Relaxed surfaces of HfZr3O (Pm-3m)

Miller indices refer to the conventional cell with roughly a = 4.6 Å. A slab's termination, or an adsorbate's site, needn't be the most stable one. Unless it was free, the lattice is the bulk crystal's, which may come from another functional.

A (100) slab with N added as an adsorbate (4 Hf, 1 N, 4 O and 12 Zr atoms), relaxed in r2SCAN with the first 10 atoms held:
21
Lattice="4.5341 4.5341 0 -4.5341 4.5341 0 0 0 21.8011" pbc="T T F"
O -2.267 2.267 6.09
O 2.267 2.267 6.09
Zr 0 2.267 6.37
Zr -2.267 4.534 6.37
Zr 2.267 4.534 6.37
Zr 0 6.801 6.37
Hf 0 0 8.517
Zr -2.267 2.267 8.517
Zr 2.267 2.267 8.517
Hf 0 4.534 8.517
O -2.267 2.272 10.752
Zr 0 2.267 10.818
Zr -2.267 4.534 10.822
Zr 2.267 4.534 10.838
O -2.267 6.796 10.752
Zr 0 6.801 10.818
Zr 2.267 2.303 12.976
Hf 0.084 4.534 12.994
Hf 4.45 4.534 12.994
Zr 2.267 6.765 12.976
N 2.267 4.534 13.3

A (100) slab with N added as an adsorbate (4 Hf, 1 N, 4 O and 12 Zr atoms), relaxed in r2SCAN with the first 10 atoms held:
21
Lattice="4.5341 4.5341 0 -4.5341 4.5341 0 0 0 21.8011" pbc="T T F"
Hf 0 0 6.342
Zr -2.267 2.267 6.339
Zr 2.267 2.267 6.339
Hf 0 4.534 6.342
O -2.267 2.267 8.517
Zr 0 2.267 8.517
O 2.267 2.267 8.517
Zr -2.267 4.534 8.517
Zr 2.267 4.534 8.517
Zr 0 6.801 8.517
Zr -2.267 2.267 10.775
Zr 2.267 2.267 10.775
Hf 0 4.534 10.832
Hf 0 0 10.856
Zr 0.001 2.212 13.002
Zr -2.322 4.535 13.002
Zr 2.322 4.534 13.001
Zr 0 6.856 13.001
O -2.267 2.267 13.227
O 2.268 2.268 13.227
N 4.533 4.533 13.252

A (100) slab (2 Hf, 2 O and 6 Zr atoms), relaxed in RPBE with the first 5 atoms held:
10
Lattice="4.5733 0 0 0 4.5733 0 0 0 21.86" pbc="T T F"
O 2.287 2.287 6.077
Zr 2.287 0 6.372
Zr 0 2.287 6.372
Hf 0 0 8.537
Zr 2.287 2.287 8.537
O 2.287 2.287 10.78
Zr 2.287 0 10.878
Zr 0 2.287 10.878
Hf 0 0 13.03
Zr 2.287 2.287 13.035

A (100) slab (2 Hf, 2 O and 6 Zr atoms), relaxed in RPBE with the first 5 atoms held:
10
Lattice="4.5733 0 0 0 4.5733 0 0 0 21.86" pbc="T T F"
Hf 0 0 6.35
Zr 2.287 2.287 6.337
Zr 2.287 0 8.537
Zr 0 2.287 8.537
O 2.287 2.287 8.537
Zr 2.287 2.287 10.807
Hf 0 0 10.872
Zr 2.287 0 13.008
Zr 0 2.287 13.008
O 2.287 2.287 13.296

A (100) slab with N added as an adsorbate (4 Hf, 1 N, 4 O and 12 Zr atoms), relaxed in RPBE with the first 10 atoms held:
21
Lattice="4.5733 4.5733 0 -4.5733 4.5733 0 0 0 21.86" pbc="T T F"
Hf 0 0 6.35
Zr -2.287 2.287 6.337
Zr 2.287 2.287 6.337
Hf 0 4.573 6.35
O -2.287 2.287 8.537
Zr 0 2.287 8.537
O 2.287 2.287 8.537
Zr -2.287 4.573 8.537
Zr 2.287 4.573 8.537
Zr 0 6.86 8.537
Zr -2.287 2.286 10.816
Zr 2.286 2.286 10.816
Hf 0 4.573 10.877
Hf 4.573 4.573 10.894
Zr -0.001 2.225 13.065
Zr -2.348 4.572 13.065
Zr 2.346 4.572 13.065
Zr -0.001 6.92 13.065
O 2.286 2.286 13.308
N 4.573 4.573 13.323
O 2.286 6.859 13.309
